Relaxed surfaces of NiPt3Si4 (Pm)

Miller indices refer to the conventional cell with roughly a = 5.5 Å, b = 3.5 Å, c = 5.9 Å, beta = 90.2°. A slab's termination, or an adsorbate's site, needn't be the most stable one. Unless it was free, the lattice is the bulk crystal's, which may come from another functional.

A (111) slab (3 Ni, 9 Pt and 12 Si atoms), relaxed in RPBE with the first 15 atoms held:
24
Lattice="6.5952 0 0 1.9696 6.691 0 0 0 21.9693" pbc="T T F"
Pt 3.96 4.619 6.262
Si 6.258 4.116 6.563
Si 2.008 0.202 6.8
Si 4.452 0.942 7.005
Pt 8.043 5.779 6.984
Pt 6.938 1.888 7.179
Si 2.241 3.393 7.371
Ni 4.653 2.939 8.227
Pt 5.631 5.648 8.551
Si 8.064 5.332 9.337
Pt 1.328 0.301 9.569
Si 3.87 1.178 9.678
Si 6.411 2.268 9.68
Pt 2.325 3.068 9.85
Si 4.185 4.609 10.121
Ni 6.628 4.291 10.893
Pt 5.621 0.363 11.198
Si 3.389 6.566 12.046
Pt 3.255 1.403 12.263
Si 5.842 2.504 12.398
Pt 4.17 4.237 12.433
Si 1.645 3.125 12.558
Si 6.034 5.824 12.817
Ni 1.676 5.286 12.984

A (111) slab with C added as an adsorbate (1 C, 3 Ni, 9 Pt and 12 Si atoms), relaxed in RPBE with the first 15 atoms held:
25
Lattice="6.5952 0 0 1.9696 6.691 0 0 0 21.9693" pbc="T T F"
Ni 1.671 5.253 6.445
Si 6.022 5.804 6.625
Si 1.637 3.099 6.907
Pt 4.158 4.217 7.035
Si 5.83 2.478 7.088
Pt 3.24 1.379 7.208
Si 3.374 6.541 7.416
Pt 5.613 0.306 8.227
Ni 6.605 4.288 8.551
Si 4.185 4.609 9.348
Pt 2.325 3.068 9.619
Si 3.87 1.178 9.791
Si 6.411 2.268 9.79
Pt 1.328 0.301 9.9
Si 8.064 5.332 10.133
Pt 5.661 5.689 10.958
Ni 4.631 3.044 11.051
Pt 6.766 1.867 12.152
Si 4.549 0.941 12.399
Si 2.404 2.998 12.37
Pt 8.053 5.694 12.542
Si 1.808 0.193 12.792
Si 6.264 4.071 12.838
C 3.066 1.468 13.323
Pt 3.989 4.591 13.251

A (111) slab with C added as an adsorbate (1 C, 3 Ni, 9 Pt and 12 Si atoms), relaxed in RPBE with the first 15 atoms held:
25
Lattice="6.5952 0 0 1.9696 6.691 0 0 0 21.9693" pbc="T T F"
Pt 3.96 4.619 6.262
Si 6.258 4.116 6.563
Si 2.008 0.202 6.8
Si 4.452 0.942 7.005
Pt 8.043 5.779 6.984
Pt 6.938 1.888 7.179
Si 2.241 3.393 7.371
Ni 4.653 2.939 8.227
Pt 5.631 5.648 8.551
Si 8.064 5.332 9.337
Pt 1.328 0.301 9.569
Si 3.87 1.178 9.678
Si 6.411 2.268 9.68
Pt 2.325 3.068 9.85
Si 4.185 4.609 10.121
Ni 6.594 4.302 10.864
Pt 5.643 0.434 11.266
Si 3.245 6.624 12.149
Pt 3.264 1.238 12.321
Si 5.552 2.613 12.396
Pt 3.897 4.321 12.433
Si 1.893 3.055 12.488
Si 5.931 5.622 12.776
C 6.896 3.679 13.031
Ni 8.089 5.278 13.07

A (111) slab with O added as an adsorbate (3 Ni, 1 O, 9 Pt and 12 Si atoms), relaxed in RPBE with the first 15 atoms held:
25
Lattice="6.5952 0 0 1.9696 6.691 0 0 0 21.9693" pbc="T T F"
Ni 1.671 5.253 6.445
Si 6.022 5.804 6.625
Si 1.637 3.099 6.907
Pt 4.158 4.217 7.035
Si 5.83 2.478 7.088
Pt 3.24 1.379 7.208
Si 3.374 6.541 7.416
Pt 5.613 0.306 8.227
Ni 6.605 4.288 8.551
Si 4.185 4.609 9.348
Pt 2.325 3.068 9.619
Si 3.87 1.178 9.791
Si 6.411 2.268 9.79
Pt 1.328 0.301 9.9
Si 8.064 5.332 10.133
Pt 5.654 5.698 10.926
Ni 4.649 2.942 11.169
Si 2.18 3.385 12.08
Pt 6.889 1.852 12.334
Si 4.531 0.958 12.413
Pt 8.022 5.751 12.49
Si 6.217 4.098 12.865
Si 1.837 0.235 13.121
Pt 3.928 4.628 13.119
O 3.312 0.953 13.576

A (111) slab with O added as an adsorbate (3 Ni, 1 O, 9 Pt and 12 Si atoms), relaxed in RPBE with the first 15 atoms held:
25
Lattice="6.5952 0 0 1.9696 6.691 0 0 0 21.9693" pbc="T T F"
Pt 3.96 4.619 6.262
Si 6.258 4.116 6.563
Si 2.008 0.202 6.8
Si 4.452 0.942 7.005
Pt 8.043 5.779 6.984
Pt 6.938 1.888 7.179
Si 2.241 3.393 7.371
Ni 4.653 2.939 8.227
Pt 5.631 5.648 8.551
Si 8.064 5.332 9.337
Pt 1.328 0.301 9.569
Si 3.87 1.178 9.678
Si 6.411 2.268 9.68
Pt 2.325 3.068 9.85
Si 4.185 4.609 10.121
Ni 6.636 4.224 10.98
Pt 5.631 0.371 11.169
Si 3.446 6.593 12.042
Pt 3.324 1.442 12.309
Si 5.713 2.44 12.435
Pt 4.192 4.267 12.438
Si 6.065 5.837 12.792
Si 1.741 3.091 12.886
Ni 1.719 5.275 12.878
O 6.937 2.384 13.584

A (111) slab (3 Ni, 9 Pt and 12 Si atoms), relaxed in RPBE with the first 15 atoms held:
24
Lattice="6.5952 0 0 1.9696 6.691 0 0 0 21.9693" pbc="T T F"
Ni 1.671 5.253 6.445
Si 6.022 5.804 6.625
Si 1.637 3.099 6.907
Pt 4.158 4.217 7.035
Si 5.83 2.478 7.088
Pt 3.24 1.379 7.208
Si 3.374 6.541 7.416
Pt 5.613 0.306 8.227
Ni 6.605 4.288 8.551
Si 4.185 4.609 9.348
Pt 2.325 3.068 9.619
Si 3.87 1.178 9.791
Si 6.411 2.268 9.79
Pt 1.328 0.301 9.9
Si 8.064 5.332 10.133
Pt 5.661 5.664 10.868
Ni 4.637 2.942 11.172
Si 2.228 3.402 12.09
Pt 6.92 1.904 12.28
Si 4.442 0.953 12.456
Pt 8.04 5.792 12.482
Si 1.997 0.207 12.646
Si 6.253 4.133 12.891
Pt 3.96 4.621 13.18
